Relaxed point defects in InTeBi (Pbam)

Each is one defect in a periodic cell, named by the atoms that it adds and removes. Nearby atoms may have rearranged, and its site needn't be the most stable one. Unless it was free, the lattice is the bulk crystal's, which may come from another functional.

One interstitial In atom (Bi24In25Te24, charge -2, atomic moments summing to 0.7 μB), relaxed in r2SCAN+rVV10:
73
Lattice="-10.8936 0 0 0 0 -13.1669 0 -17.4943 0" pbc="T T T"
In -7.517 -4.372 -13.15
Bi -0.679 -1.802 -13.156
Te -4.548 -15.564 -13.096
In -9.152 -13.216 -13.057
Bi -4.747 -10.285 -13.05
Bi -8.682 -17.323 -10.977
Te -1.059 -13.592 -11.046
In -3.898 -12.768 -11.035
In -0.828 -10.825 -10.951
Bi -3.017 -8.907 -10.957
Bi -7.641 -8.461 -11.006
In -9.93 -6.688 -10.973
Te -3.891 -4.863 -10.99
Te -9.378 -3.895 -10.968
In -4.474 -2.07 -10.979
Bi -2.197 -0.303 -10.981
In -6.452 -15.485 -10.939
Te -7.256 -12.745 -10.924
Bi -10.233 -15.863 -8.801
Te -4.583 -15.699 -8.761
Bi -4.732 -10.232 -8.845
Bi -6.099 -7.009 -8.815
Te -0.85 -6.976 -8.752
In -7.509 -4.382 -8.779
In -2.077 -4.386 -8.791
Te -6.283 -1.769 -8.789
Bi -0.685 -1.812 -8.788
In -9.041 -13.198 -8.702
Te -9.93 -10.459 -8.718
In -4.059 -12.956 -7.593
Te -1.205 -13.625 -6.673
Bi -8.699 -17.364 -6.613
In -6.448 -15.558 -6.565
In -0.926 -10.804 -6.588
Bi -7.583 -8.449 -6.589
In -9.884 -6.694 -6.576
Te -3.891 -4.882 -6.602
Te -9.354 -3.903 -6.565
In -4.461 -2.091 -6.605
Bi -2.186 -0.326 -6.585
Te -7.188 -12.793 -6.507
Bi -3.244 -9.067 -6.448
In -3.032 -13.291 -4.451
Bi -10.218 -15.908 -4.418
Te -4.57 -15.745 -4.353
Bi -4.681 -10.828 -4.376
Te -9.995 -10.476 -4.379
Te -0.827 -6.989 -4.391
Bi -6.069 -6.931 -4.411
In -7.521 -4.379 -4.39
In -2.082 -4.407 -4.397
Te -6.267 -1.804 -4.4
Bi -0.697 -1.823 -4.374
In -9.096 -13.221 -4.331
Bi -3.257 -9.088 -2.275
Bi -8.654 -17.367 -2.234
Te -1.187 -13.623 -2.233
In -0.917 -10.802 -2.172
Bi -7.577 -8.454 -2.244
In -9.873 -6.692 -2.204
Te -3.894 -4.888 -2.194
Te -9.341 -3.895 -2.206
In -4.468 -2.099 -2.181
Bi -2.205 -0.318 -2.185
In -6.437 -15.513 -2.112
Te -7.276 -12.784 -2.128
In -4.07 -12.877 -1.387
Bi -10.218 -15.935 -0.047
Te -9.947 -10.435 -0.024
Bi -6.111 -6.99 -0.006
Te -0.844 -6.98 -0.04
In -2.065 -4.386 -0.013
Te -6.292 -1.76 -0.004

One interstitial Te atom (Bi24In24Te25, charge +3, atomic moments summing to 0.7 μB), loosely relaxed in r2SCAN+rVV10:
73
Lattice="-10.8936 0 0 0 0 -13.1669 0 -17.4943 0" pbc="T T T"
In -4.391 -2.107 -11.293
Bi -2.212 -0.232 -11.293
Te -3.84 -4.883 -11.167
Bi -7.561 -8.417 -11.1
In -9.868 -6.673 -11.058
Te -8.81 -16.693 -11.015
In -6.324 -15.28 -10.99
Te -1.555 -13.566 -11.044
Te -7.012 -12.555 -11.008
In -0.957 -10.777 -11.024
Bi -3.286 -9.086 -11.012
Te -9.126 -3.895 -10.989
Bi -5.947 -7.14 -8.857
Te -0.808 -6.947 -8.874
In -7.195 -4.537 -8.864
In -2.199 -4.488 -8.873
Te -5.956 -1.909 -8.888
Te -4.578 -15.782 -8.818
Bi -10.388 -15.34 -8.76
In -3.351 -13.148 -8.827
In -8.791 -12.892 -8.78
Bi -4.765 -10.599 -8.824
Te -10.041 -10.364 -8.823
Bi -1.243 -1.71 -8.847
Bi -9.138 -1.48 -8.755
Te -1.505 -13.596 -6.655
Bi -3.247 -9.07 -6.658
In -9.847 -6.731 -6.686
Te -9.096 -3.972 -6.702
In -6.36 -15.369 -6.628
Te -6.989 -12.609 -6.577
In -0.941 -10.789 -6.622
Bi -7.539 -8.476 -6.634
Te -3.862 -4.882 -6.593
Bi -8.865 -16.833 -6.537
In -4.431 -2.111 -6.47
Bi -2.257 -0.227 -6.426
Bi -4.749 -10.52 -4.46
Te -0.792 -7.009 -4.496
In -1.96 -4.416 -4.469
Bi -0.519 -1.867 -4.515
Te -4.614 -15.743 -4.395
In -3.396 -13.129 -4.431
In -8.81 -13.012 -4.379
Te -10.025 -10.449 -4.421
Bi -6.025 -6.999 -4.435
In -7.399 -4.409 -4.39
Te -6.339 -1.741 -4.412
Bi -10.426 -15.467 -4.251
Bi -7.563 -8.443 -2.261
In -9.869 -6.707 -2.296
Te -3.805 -4.834 -2.302
Te -9.329 -3.916 -2.282
In -4.416 -2.052 -2.295
Bi -2.018 -0.404 -2.281
Bi -8.843 -17.08 -2.196
In -6.493 -15.392 -2.239
Te -1.54 -13.594 -2.225
Te -6.943 -12.589 -2.243
In -0.948 -10.779 -2.231
Bi -3.252 -9.047 -2.247
Bi -10.379 -15.4 -0.163
In -7.444 -4.341 -0.152
Te -6.322 -1.716 -0.16
Te -4.63 -15.728 -0.056
In -8.789 -12.956 -0.082
Bi -4.785 -10.524 -0.073
Te -0.791 -6.989 -0.087
Bi -6.046 -6.91 -0.104
In -1.956 -4.4 -0.144
Bi -0.498 -1.866 -0.056
In -3.417 -13.108 -0.028
Te -10.027 -10.416 -0.039

Bi in place of one In atom (Bi25In23Te24, charge -1, atomic moments summing to 0.6 μB), loosely relaxed in r2SCAN+rVV10:
72
Lattice="-10.8936 0 0 0 0 -13.1669 0 -17.4943 0" pbc="T T T"
In -8.846 -13.116 -13.154
Bi -4.785 -10.313 -13.164
Bi -6.124 -7.029 -13.164
Te -4.742 -16.005 -13.117
Te -10.016 -10.505 -13.128
Bi -8.846 -17.145 -10.951
Te -1.543 -13.664 -10.976
Te -6.983 -12.682 -10.991
In -1.005 -10.903 -10.979
In -9.93 -6.673 -10.981
Te -3.895 -4.855 -10.994
Te -9.349 -3.894 -10.982
In -4.492 -2.074 -11.01
Bi -2.166 -0.356 -10.98
In -6.485 -15.486 -10.928
Bi -3.201 -9.03 -10.91
Bi -7.637 -8.432 -10.945
Te -4.608 -15.735 -8.759
Bi -10.335 -15.552 -8.818
In -3.35 -13.15 -8.84
In -8.812 -13.069 -8.787
Bi -4.769 -10.584 -8.814
Te -10.055 -10.501 -8.777
Te -0.857 -6.96 -8.773
Bi -6.1 -6.892 -8.796
In -2.097 -4.382 -8.781
In -7.532 -4.346 -8.795
Te -6.299 -1.763 -8.802
Bi -0.655 -1.844 -8.771
Bi -8.764 -17.142 -6.672
In -6.432 -15.427 -6.564
Te -1.593 -13.604 -6.609
Te -6.995 -12.641 -6.587
In -0.986 -10.84 -6.596
Bi -3.302 -9.113 -6.579
Bi -7.6 -8.397 -6.619
In -9.905 -6.656 -6.598
Te -3.907 -4.847 -6.587
Te -9.313 -3.879 -6.579
In -4.482 -2.061 -6.596
Bi -2.16 -0.34 -6.588
Bi -10.28 -15.65 -4.494
Te -9.987 -10.446 -4.469
In -8.862 -13.089 -4.419
Bi -4.765 -10.593 -4.359
Te -0.859 -6.951 -4.428
Bi -6.116 -6.934 -4.386
In -7.513 -4.363 -4.384
In -2.088 -4.365 -4.398
Te -6.318 -1.761 -4.405
Bi -0.649 -1.822 -4.378
Te -4.603 -15.714 -4.342
In -3.322 -13.14 -4.311
Te -1.246 -13.522 -2.342
Bi -3.237 -8.991 -2.251
Bi -8.855 -17.159 -2.24
In -6.491 -15.509 -2.169
Te -7.062 -12.703 -2.201
In -0.899 -10.699 -2.22
Bi -7.645 -8.444 -2.225
In -9.924 -6.667 -2.221
Te -3.903 -4.843 -2.208
Te -9.335 -3.897 -2.208
In -4.502 -2.058 -2.191
Bi -2.172 -0.34 -2.185
Bi -3.623 -13.159 -0.488
Bi -10.309 -15.644 -0.014
Te -0.86 -6.97 -0.024
In -7.496 -4.423 -0.005
In -2.085 -4.385 -0.017
Te -6.356 -1.803 -0.01
Bi -0.646 -1.843 0
